Relaxed structures from a DFT study of a Ga dangling bond (backed by two As and one O) near the interface of Al2O3 on cation-terminated In0.5Ga0.5As(001)

They can include metastable forms and reference structures, such as a clean host or a free molecule. Learned potentials proposed many of the starting structures, and made any amorphous part.

A reaction's end (Al58As48Ga28H3In28O98, charge +1), relaxed in r2SCAN:
263
Lattice="11.849 0 0 0 11.7451 0 0.4268 0.5867 31.418" pbc="T T T"
In 6.547 5.64 0.025
In 0.433 0.052 0.116
Ga 9.122 3.146 0.101
O 7.902 10.613 0.139
Ga 2.772 3.222 0.316
In 11.413 6.695 0.286
In 6.157 0.086 0.466
Ga 2.941 9.163 0.918
Ga 8.977 9.287 0.872
As 4.42 4.736 1.525
As 10.311 4.723 1.637
As 7.686 1.824 1.663
As 1.671 1.647 1.841
As 7.556 7.466 1.755
As 1.562 7.462 1.853
As 10.558 10.755 1.934
As 4.46 10.643 2.019
In 5.965 3.275 3.099
Ga 9.04 0.377 3.249
In 0.072 3.23 3.151
Ga 3.124 6.068 3.205
Ga 8.925 6.074 3.247
In 6.03 8.969 3.306
Ga 3.035 0.351 3.413
In 0.116 9.104 3.366
As 7.666 10.545 4.639
As 4.492 1.804 4.725
As 10.337 1.843 4.729
As 1.72 4.632 4.654
As 7.563 4.636 4.699
As 4.361 7.587 4.731
As 10.321 7.563 4.695
As 1.721 10.554 4.811
In 0.124 6.123 6.143
In 6.062 0.247 6.15
In 11.92 0.315 6.184
Ga 3.074 3.216 6.178
Ga 8.952 3.232 6.202
In 6.01 6.14 6.18
Ga 3.061 9.078 6.242
Ga 8.986 9.075 6.15
As 1.702 1.758 7.641
As 4.418 4.676 7.649
As 10.353 4.683 7.632
As 7.61 7.631 7.627
As 10.336 10.546 7.621
As 4.451 10.555 7.648
As 7.62 1.73 7.652
As 1.682 7.601 7.654
Ga 3.064 0.277 9.097
Ga 8.988 0.26 9.108
In 6.02 3.208 9.118
In 11.939 3.208 9.121
Ga 3.057 6.138 9.104
Ga 8.993 6.163 9.081
In 6.02 9.079 9.133
In 11.92 9.079 9.106
As 1.674 10.559 10.547
As 4.419 1.742 10.573
As 10.355 1.718 10.583
As 1.676 4.708 10.57
As 7.634 4.703 10.553
As 4.429 7.574 10.577
As 10.349 7.591 10.582
As 7.629 10.543 10.581
In 6.061 0.308 12.036
Ga 3.041 3.233 11.998
Ga 9 3.235 12.011
Ga 3.014 9.046 11.969
Ga 8.972 9.045 12.034
In 11.947 0.255 12.08
In 6.057 6.146 12.08
In 11.949 6.149 12.094
As 4.405 10.508 13.355
As 1.666 1.825 13.483
As 7.641 1.821 13.492
As 10.368 4.643 13.549
As 4.423 4.657 13.488
As 10.323 10.488 13.5
As 7.662 7.593 13.58
As 1.677 7.655 13.551
Ga 3.084 0.276 14.74
Ga 9.001 0.3 14.886
Ga 3.064 6.129 14.927
In 5.994 9.143 14.896
In 5.978 3.199 15.01
In 11.941 3.22 15.106
Ga 9.026 6.069 15.061
In 11.815 8.997 15.067
As 1.621 10.707 16.199
As 4.506 1.473 16.327
As 7.471 10.772 16.301
As 4.505 7.567 16.379
As 10.377 1.585 16.495
As 7.656 4.545 16.525
As 1.781 4.718 16.481
As 10.386 7.442 16.679
Ga 2.909 9.062 17.402
Ga 8.767 9.12 17.49
Ga 3.082 2.918 17.615
In 6.43 6.45 17.781
In 0.443 0.489 18.004
Ga 8.891 2.829 17.997
O 1.536 8.01 18.148
In 6.096 0.402 18.267
In 0.499 6.197 18.286
O 7.389 8.17 18.384
O 1.635 2.131 18.575
O 7.864 1.505 18.921
O 4.353 3.34 18.934
H 9.658 3.708 19.02
O 2.823 10.036 19.083
O 8.762 10.172 19.119
O 3.391 6.033 19.5
O 4.354 0.712 19.599
Al 1.367 8.998 19.579
Al 7.234 9.308 19.747
O 5.74 10.257 19.668
O 0.751 4.635 19.755
Al 4.602 4.849 19.77
O 6.093 5.84 19.783
O 11.514 9.343 19.828
O 11.69 11.765 19.943
Al 1.177 2.966 20.056
Al 10.212 10.649 20.113
Al 4.058 10.797 20.134
O 11.819 6.974 20.472
Al 4.398 2.259 20.559
Al 8.047 1.485 20.736
O 11.501 2.506 20.823
O 6.303 2.214 20.897
O 2.291 8.337 20.942
Al 3.126 6.831 20.977
O 9.611 0.503 21.106
O 2.626 2.942 21.075
Al 0.496 5.526 21.235
O 7.224 8.224 21.191
Al 6.233 6.724 21.344
Al 11.032 8.353 21.33
O 4.782 4.042 21.365
O 9.621 9.566 21.42
O 8.6 3.107 21.497
Al 11.465 0.84 21.604
O 3.222 10.637 21.797
Al 10.331 3.29 21.937
Al 6.745 3.703 21.893
O 7.38 11.942 21.917
O 2.162 5.679 21.993
O 4.583 6.941 21.976
O 4.331 1.23 22.172
O 10.999 4.916 22.224
O 6.964 5.451 22.35
O 1.28 0.933 22.384
Al 3.11 4.086 22.415
O 9.915 7.4 22.464
Al 8.518 8.567 22.487
O 0.365 9.057 22.52
Al 2.184 9.268 22.459
Al 6.016 1.114 22.586
Al 9.016 11.496 22.791
Al 2.908 12.125 22.811
O 10.898 11.46 23.028
O 11.044 2.349 23.267
O 6.554 2.721 23.354
Al 10.31 6.032 23.467
O 1.64 3.75 23.589
O 2.921 8.123 23.624
O 4.181 4.759 23.696
O 8.572 9.973 23.668
Al 1.061 2.069 23.779
Al 3.841 6.578 23.752
O 7.624 7.689 23.832
Al 11.829 10.23 23.811
O 8.875 1.17 23.947
Al 7.33 5.982 24.029
O 1.808 10.341 24.071
O 8.99 5.173 24.238
O 6.193 0.486 24.364
O 2.826 1.29 24.365
O 11.771 6.364 24.435
Al 7.372 1.789 24.58
Al 1.198 5.11 24.681
O 5.276 6.801 24.75
Al 10.349 1.685 24.893
Al 8.193 8.943 25.088
Al 2.418 8.986 25.089
O 12.13 1.471 25.243
Al 5.067 4.695 25.233
O 2.634 5.98 25.209
O 11.039 9.56 25.234
O 6.828 4.801 25.253
O 6.364 9.551 25.378
O 9.491 7.57 25.563
Al 8.57 4.143 25.716
Al 11.417 7.769 25.703
O 10.272 3.365 25.8
Al 6.102 11.237 25.821
Al 3.717 1.46 25.881
Al 5.402 8.171 25.88
O 4.591 3.065 26.008
O 7.852 2.523 26.06
O 1.26 8.316 26.212
O 3.737 8.768 26.224
O 9.786 0.505 26.273
O 1.099 4.313 26.29
O 4.599 11.802 26.532
O 8.595 9.713 26.684
Al 10.299 10.506 26.686
Al 0.766 1.044 26.843
Al 2.632 5.226 26.903
O 4.529 5.359 26.914
Al 11.475 3.667 27.083
O 11.159 6.55 27.054
Al 9.393 6.652 27.06
O 6.565 7.496 27.086
O 12.135 11.17 27.07
O 2.427 1.504 27.151
O 6.974 12.046 27.19
O 8.728 5.047 27.262
Al 8.488 1.276 27.36
Al 2.609 8.119 27.6
Al 4.904 3.635 27.742
O 11.593 2.071 27.883
O 1.932 6.467 27.977
Al 7.628 8.859 28.02
Al 5.614 6.343 28.128
O 10.818 9.45 28.196
O 3.094 3.952 28.308
Al 5.473 12.008 28.346
O 4.172 7.563 28.418
O 6.033 9.748 28.445
O 4.857 2.046 28.467
O 8.814 2.66 28.537
O 6.273 4.596 28.475
Al 12.119 6.204 28.464
O 8.86 7.475 28.458
Al 12.208 10.403 28.625
Al 8.037 4.215 28.727
O 11.812 4.479 28.685
O 1.942 9.49 28.716
Al 3.115 1.672 28.813
O 9.262 12.045 28.812
O 3.766 11.754 29.143
Al 10.587 1.396 29.23
H 2.891 4.382 29.165
Al 5.208 8.562 29.442
Al 9.981 8.484 29.451
O 8.422 9.511 29.512
O 6.205 7.11 29.737
O 11.428 7.186 29.685
O 11.757 11.749 29.735
Al 3.017 10.375 29.815
Al 8.107 11.174 29.803
O 6.552 12.048 29.83
O 1.768 2.034 29.894
Al 0.686 3.457 29.994
O 8.346 4.75 30.432
O 10.936 2.661 30.568
O 4.186 9.315 30.632
H 4.224 3.118 30.757
O 1.731 4.575 30.853
O 10.459 8.858 31.16
O 2.153 10.752 31.285

A reaction's end (Al58As48Ga28H3In28O98, charge +1), relaxed in r2SCAN:
263
Lattice="11.849 0 0 0 11.7451 0 0.4268 0.5867 31.418" pbc="T T T"
In 6.538 5.702 0.031
Ga 9.079 3.133 0.072
In 0.482 0.103 0.163
O 7.907 10.61 0.159
Ga 2.705 3.305 0.284
In 11.391 6.646 0.274
In 6.148 0.02 0.528
Ga 2.928 9.178 0.9
Ga 8.978 9.279 0.901
As 4.409 4.76 1.502
As 10.263 4.708 1.641
As 7.661 1.819 1.656
As 1.545 7.469 1.819
As 7.544 7.484 1.79
As 1.709 1.688 1.869
As 10.563 10.77 1.926
As 4.436 10.618 2.067
In 0.057 3.244 3.139
In 5.944 3.284 3.083
Ga 9.037 0.386 3.245
Ga 3.104 6.083 3.188
Ga 8.91 6.068 3.258
Ga 3.027 0.36 3.44
In 6.021 8.964 3.351
In 0.114 9.105 3.353
As 1.708 4.644 4.645
As 7.666 10.556 4.646
As 4.493 1.815 4.732
As 10.332 1.85 4.726
As 7.541 4.632 4.701
As 4.339 7.576 4.744
As 10.316 7.568 4.689
As 1.708 10.551 4.817
In 0.117 6.131 6.141
Ga 8.984 9.078 6.15
In 6.061 0.257 6.156
In 11.907 0.318 6.184
Ga 3.062 3.227 6.173
Ga 8.941 3.232 6.2
In 5.996 6.135 6.188
Ga 3.049 9.078 6.249
As 1.695 1.762 7.635
As 10.345 4.686 7.627
As 7.604 7.633 7.622
As 10.33 10.548 7.624
As 4.445 10.558 7.645
As 7.617 1.734 7.659
As 4.405 4.675 7.656
As 1.673 7.602 7.661
Ga 3.057 0.281 9.092
Ga 8.983 0.261 9.111
In 6.013 3.209 9.121
In 11.931 3.211 9.116
Ga 3.049 6.139 9.109
Ga 8.987 6.164 9.077
In 6.014 9.081 9.13
In 11.913 9.082 9.109
As 1.67 10.562 10.546
As 4.413 1.74 10.572
As 10.352 1.719 10.582
As 1.668 4.707 10.57
As 7.629 4.705 10.552
As 4.425 7.576 10.576
As 10.342 7.59 10.581
As 7.624 10.542 10.581
In 6.056 0.307 12.034
Ga 3.037 3.232 11.997
Ga 8.995 3.236 12.008
Ga 3.01 9.047 11.967
Ga 8.967 9.044 12.033
In 11.944 0.256 12.079
In 6.053 6.148 12.079
In 11.943 6.149 12.092
As 4.403 10.506 13.353
As 1.664 1.824 13.481
As 7.637 1.82 13.488
As 10.364 4.643 13.546
As 4.419 4.657 13.485
As 1.673 7.654 13.548
As 10.321 10.485 13.497
As 7.659 7.592 13.579
Ga 3.083 0.275 14.737
Ga 8.998 0.297 14.88
Ga 3.061 6.128 14.924
In 5.99 9.14 14.894
In 5.975 3.198 15.006
In 11.938 3.22 15.1
Ga 9.025 6.068 15.06
In 11.812 8.994 15.065
As 1.625 10.7 16.194
As 4.504 1.472 16.324
As 7.469 10.769 16.295
As 4.505 7.562 16.376
As 10.378 1.581 16.485
As 7.655 4.542 16.521
As 1.777 4.716 16.478
As 10.387 7.437 16.678
Ga 2.912 9.056 17.402
Ga 8.764 9.114 17.481
Ga 3.077 2.916 17.609
In 6.429 6.445 17.779
In 0.446 0.487 17.988
Ga 8.895 2.826 17.987
O 1.54 8.005 18.149
In 6.097 0.398 18.262
In 0.504 6.192 18.292
O 7.386 8.166 18.378
O 1.634 2.126 18.573
O 7.871 1.498 18.907
O 4.346 3.34 18.928
H 9.666 3.702 19.011
O 2.829 10.028 19.083
O 8.765 10.164 19.11
O 3.384 6.031 19.503
O 4.352 0.707 19.59
Al 1.377 8.99 19.582
Al 7.236 9.301 19.743
O 5.744 10.255 19.669
O 0.75 4.625 19.757
Al 4.596 4.848 19.767
O 6.087 5.838 19.781
O 11.523 9.333 19.829
O 11.697 11.754 19.924
Al 1.177 2.958 20.058
Al 10.217 10.633 20.1
Al 4.061 10.793 20.134
Al 4.398 2.258 20.547
O 11.829 6.964 20.472
Al 8.057 1.478 20.72
O 11.506 2.493 20.835
O 6.308 2.209 20.875
O 2.298 8.333 20.949
Al 3.129 6.825 20.986
O 9.618 0.488 21.089
O 2.627 2.937 21.077
Al 0.503 5.516 21.239
O 7.225 8.216 21.185
Al 6.228 6.721 21.346
Al 11.04 8.341 21.33
O 4.787 4.036 21.358
O 9.624 9.546 21.406
O 8.608 3.097 21.484
Al 11.474 0.816 21.581
O 3.223 10.633 21.801
Al 10.334 3.283 21.945
Al 6.748 3.701 21.868
O 7.389 11.94 21.905
O 2.167 5.669 21.996
O 4.582 6.935 21.985
O 4.336 1.228 22.155
O 11.004 4.91 22.222
O 6.976 5.444 22.337
O 1.279 0.932 22.383
Al 3.11 4.077 22.422
O 9.926 7.39 22.47
Al 8.524 8.552 22.476
O 0.368 9.048 22.522
Al 2.187 9.258 22.469
Al 6.023 1.117 22.56
Al 9.026 11.486 22.776
Al 2.913 12.131 22.799
O 10.909 11.447 23.003
O 11.036 2.369 23.295
O 6.564 2.722 23.326
Al 10.327 6.019 23.474
O 1.644 3.745 23.605
O 2.904 8.102 23.64
O 4.188 4.744 23.695
O 8.58 9.962 23.651
Al 1.041 2.072 23.772
Al 3.818 6.556 23.775
O 7.627 7.677 23.824
Al 11.833 10.225 23.806
O 8.89 1.144 23.942
Al 7.355 5.964 24.014
O 1.807 10.326 24.081
O 9.005 5.156 24.241
O 6.197 0.495 24.342
O 2.847 1.28 24.356
Al 7.387 1.793 24.543
O 11.783 6.352 24.451
Al 1.212 5.093 24.727
O 5.268 6.798 24.748
Al 10.339 1.69 24.92
Al 8.203 8.935 25.069
Al 2.41 8.974 25.103
O 12.128 1.453 25.236
Al 5.069 4.71 25.235
O 11.042 9.559 25.232
O 6.833 4.817 25.257
O 2.651 5.931 25.256
O 6.368 9.554 25.351
O 9.491 7.569 25.557
Al 8.563 4.146 25.737
Al 11.42 7.764 25.704
O 10.261 3.361 25.848
Al 5.395 8.179 25.849
Al 6.144 11.246 25.788
Al 3.755 1.455 25.856
O 7.86 2.515 26.018
O 4.68 3.038 26.009
O 1.257 8.312 26.238
O 3.737 8.757 26.232
O 9.778 0.515 26.302
O 1.079 4.282 26.321
O 4.645 11.803 26.541
O 8.595 9.715 26.661
Al 10.302 10.518 26.675
Al 0.802 1.035 26.823
O 4.537 5.392 26.919
Al 2.635 5.1 27.016
O 2.467 1.47 27.125
Al 11.47 3.652 27.117
O 11.153 6.564 27.063
Al 9.391 6.674 27.068
O 6.525 7.565 27.115
O 12.144 11.169 27.061
O 7.016 11.991 27.196
O 8.702 5.083 27.269
Al 8.464 1.321 27.383
Al 2.612 8.094 27.611
Al 4.895 3.733 27.717
O 11.614 2.046 27.884
O 1.94 6.437 27.995
Al 7.614 8.9 27.997
O 3.169 3.757 28.217
Al 5.576 6.406 28.162
O 10.812 9.478 28.199
Al 5.501 11.758 28.323
O 5.936 9.85 28.418
O 5.105 2.117 28.525
O 8.51 2.701 28.533
O 6.219 4.7 28.546
Al 12.121 6.211 28.464
O 8.843 7.516 28.453
O 4.153 7.584 28.468
Al 0.4 10.375 28.599
Al 7.967 4.305 28.741
O 11.781 4.492 28.708
O 2.001 9.534 28.71
Al 3.066 1.937 28.776
O 9.312 12.148 28.874
O 3.778 11.93 29.138
Al 10.757 1.304 29.277
H 5.618 2.134 29.347
Al 9.962 8.517 29.446
Al 5.178 8.624 29.45
O 8.39 9.588 29.462
O 6.229 7.228 29.749
O 11.437 7.222 29.668
Al 3.031 10.521 29.796
Al 8.147 11.252 29.825
O 11.857 11.694 29.756
O 6.547 12.07 29.846
O 1.715 2.103 29.919
Al 0.659 3.532 30.051
O 8.332 4.817 30.445
O 10.912 2.652 30.551
O 4.203 9.445 30.615
H 4.13 3.152 30.722
O 1.547 4.63 31.07
O 10.404 8.832 31.164
O 2.184 10.821 31.293

A reaction's end (Al58As48Ga28H3In28O98, charge +1), relaxed in r2SCAN:
263
Lattice="11.849 0 0 0 11.7451 0 0.4268 0.5867 31.418" pbc="T T T"
Ga 9.096 3.149 0.129
O 7.885 10.587 0.138
Ga 2.698 3.369 0.323
In 11.41 6.617 0.284
In 0.107 11.474 0.354
In 6.131 0.05 0.456
Ga 8.858 9.176 0.85
Ga 2.919 9.162 0.853
As 4.388 4.745 1.546
As 1.589 1.564 1.734
As 7.642 1.802 1.662
As 10.261 4.712 1.674
As 7.464 7.396 1.776
As 1.557 7.451 1.816
As 4.426 10.617 2.007
As 10.358 10.552 2.137
In 0.044 3.173 3.103
In 5.912 3.237 3.105
Ga 3.079 6.066 3.218
Ga 8.931 0.386 3.313
Ga 8.87 6.038 3.267
In 5.97 8.949 3.317
Ga 2.961 0.317 3.356
In 0.122 8.979 3.441
As 1.672 4.592 4.628
As 4.415 1.763 4.698
As 10.309 1.826 4.729
As 7.507 4.601 4.711
As 10.266 7.498 4.736
As 7.593 10.515 4.674
As 4.318 7.564 4.751
As 1.685 10.531 4.811
In 5.985 0.231 6.16
In 11.88 0.288 6.188
Ga 3.03 3.192 6.166
Ga 8.913 3.205 6.207
In 0.086 6.059 6.16
In 5.97 6.114 6.195
Ga 8.947 9.053 6.168
Ga 3.021 9.059 6.255
As 1.666 1.737 7.638
As 7.574 1.704 7.646
As 4.374 4.646 7.648
As 1.641 7.57 7.649
As 7.573 7.607 7.637
As 10.302 10.524 7.627
As 10.311 4.642 7.652
As 4.404 10.53 7.666
Ga 8.951 0.242 9.109
Ga 3.027 0.263 9.106
In 5.99 3.192 9.119
In 11.911 3.18 9.135
Ga 3.024 6.118 9.105
Ga 8.963 6.143 9.09
In 5.99 9.062 9.144
In 11.892 9.056 9.109
As 1.642 10.542 10.549
As 4.391 1.726 10.574
As 10.322 1.695 10.586
As 1.647 4.692 10.572
As 7.603 4.687 10.556
As 4.399 7.555 10.578
As 10.322 7.573 10.585
As 7.601 10.528 10.586
In 6.04 0.301 12.041
Ga 3.021 3.224 12
Ga 8.979 3.225 12.013
Ga 2.993 9.036 11.971
Ga 8.952 9.034 12.037
In 11.924 0.242 12.086
In 6.036 6.137 12.085
In 11.929 6.139 12.1
As 4.386 10.499 13.354
As 1.647 1.817 13.479
As 7.623 1.815 13.493
As 4.404 4.648 13.487
As 10.35 4.634 13.548
As 10.305 10.475 13.503
As 1.66 7.648 13.552
As 7.645 7.585 13.579
Ga 3.072 0.276 14.739
Ga 8.993 0.298 14.886
Ga 3.054 6.127 14.928
In 5.986 9.145 14.895
In 5.966 3.199 15.013
In 11.934 3.219 15.107
Ga 9.015 6.066 15.063
In 11.807 8.996 15.074
As 1.613 10.709 16.199
As 4.501 1.468 16.324
As 7.466 10.773 16.298
As 4.503 7.565 16.373
As 10.377 1.581 16.49
As 7.646 4.547 16.523
As 1.775 4.718 16.479
As 10.381 7.438 16.679
Ga 2.915 9.068 17.395
Ga 8.773 9.128 17.488
Ga 3.089 2.923 17.613
In 6.434 6.464 17.782
In 0.449 0.498 18.009
Ga 8.896 2.834 17.99
O 1.543 8.018 18.14
In 6.108 0.409 18.269
In 0.507 6.207 18.289
O 7.392 8.184 18.381
O 1.644 2.138 18.575
O 7.879 1.507 18.914
O 4.363 3.354 18.923
H 9.67 3.722 19
O 2.84 10.041 19.072
O 8.776 10.184 19.112
O 3.412 6.053 19.492
O 4.362 0.725 19.583
Al 1.382 9.004 19.575
O 0.774 4.649 19.749
Al 7.249 9.322 19.748
O 5.756 10.274 19.664
Al 4.617 4.863 19.764
O 6.109 5.854 19.779
O 11.531 9.358 19.819
O 11.698 11.781 19.943
Al 1.193 2.978 20.057
Al 10.226 10.663 20.111
Al 4.07 10.81 20.126
O 11.838 6.988 20.462
Al 4.419 2.272 20.553
Al 8.063 1.497 20.732
O 11.51 2.524 20.809
O 6.324 2.227 20.882
O 2.305 8.348 20.939
Al 3.152 6.848 20.975
O 9.623 0.515 21.106
O 2.644 2.957 21.076
Al 0.524 5.542 21.23
O 7.245 8.239 21.187
Al 6.25 6.742 21.342
Al 11.052 8.368 21.325
O 4.805 4.051 21.353
O 9.64 9.572 21.409
O 8.619 3.123 21.483
Al 11.471 0.864 21.608
O 3.233 10.647 21.784
Al 10.347 3.314 21.927
Al 6.762 3.717 21.88
O 7.396 11.954 21.915
O 2.185 5.694 21.98
O 4.604 6.97 21.971
O 4.357 1.23 22.15
O 11.028 4.933 22.215
O 6.994 5.465 22.334
O 1.292 0.949 22.37
Al 3.127 4.108 22.417
O 9.946 7.416 22.464
Al 8.544 8.582 22.484
O 0.379 9.083 22.515
Al 2.198 9.279 22.457
Al 6.037 1.127 22.587
Al 9.025 11.521 22.799
Al 2.923 12.142 22.785
O 10.907 11.481 23.033
O 11.059 2.358 23.248
O 6.576 2.736 23.34
Al 10.36 6.051 23.465
O 1.662 3.775 23.601
O 2.922 8.13 23.627
O 4.211 4.793 23.669
O 8.599 9.989 23.665
Al 1.089 2.089 23.769
Al 3.851 6.595 23.768
O 7.651 7.706 23.823
Al 11.851 10.255 23.808
O 8.877 1.193 23.956
Al 7.389 5.994 24.004
O 1.831 10.36 24.064
O 9.04 5.184 24.221
O 2.856 1.318 24.324
O 6.204 0.506 24.365
O 11.818 6.387 24.436
Al 7.37 1.821 24.593
Al 1.243 5.127 24.726
O 5.298 6.824 24.744
Al 10.369 1.696 24.879
Al 2.448 9.014 25.09
Al 8.222 8.96 25.086
O 12.148 1.473 25.221
Al 5.103 4.747 25.21
O 6.875 4.834 25.234
O 11.075 9.587 25.241
O 2.69 5.958 25.255
O 6.399 9.566 25.377
O 9.52 7.588 25.545
Al 8.601 4.163 25.701
Al 11.456 7.796 25.692
Al 3.78 1.503 25.82
O 10.291 3.365 25.79
Al 6.128 11.249 25.825
O 4.701 3.083 25.918
Al 5.433 8.185 25.879
O 7.87 2.551 26.074
O 1.295 8.343 26.217
O 3.773 8.798 26.215
O 9.812 0.525 26.274
O 1.088 4.332 26.318
O 4.63 11.837 26.527
O 8.638 9.722 26.689
Al 10.332 10.529 26.696
Al 0.805 1.079 26.823
O 4.605 5.404 26.905
Al 2.688 5.141 27.006
O 11.189 6.605 27.049
Al 9.425 6.678 27.047
O 2.468 1.525 27.067
Al 11.472 3.691 27.087
O 6.606 7.52 27.086
O 12.141 11.22 27.09
O 8.796 5.057 27.25
O 7.011 12.056 27.184
Al 8.514 1.288 27.345
Al 2.643 8.136 27.595
Al 4.964 3.701 27.679
O 11.652 2.106 27.902
O 1.974 6.477 27.986
Al 7.66 8.869 28.02
Al 5.646 6.371 28.127
O 3.203 3.826 28.173
O 10.855 9.489 28.227
Al 5.488 12.103 28.328
O 5.03 2.114 28.399
Al 12.159 6.248 28.44
O 4.202 7.6 28.41
O 6.082 9.766 28.441
O 8.914 2.679 28.529
O 6.347 4.646 28.464
O 8.896 7.484 28.459
Al 3.22 1.997 28.632
Al 0.392 10.455 28.639
Al 8.087 4.231 28.708
O 11.778 4.537 28.69
O 1.995 9.579 28.697
O 9.274 12.062 28.818
Al 10.561 1.474 29.212
O 3.752 11.977 29.153
Al 5.216 8.613 29.427
Al 10.016 8.494 29.453
O 8.457 9.516 29.519
O 11.475 7.217 29.681
O 1.8 2.191 29.81
O 6.207 7.152 29.75
Al 3.04 10.549 29.772
Al 8.11 11.178 29.788
O 11.77 11.813 29.769
O 6.562 12.059 29.825
Al 0.599 3.59 30.039
O 8.348 4.743 30.437
O 10.91 2.706 30.58
O 4.199 9.443 30.576
H 2.147 1.958 30.69
H 4.069 3.207 30.726
O 1.507 4.627 31.096
O 10.447 8.82 31.191
O 2.133 10.797 31.268
In 6.943 6.192 31.411
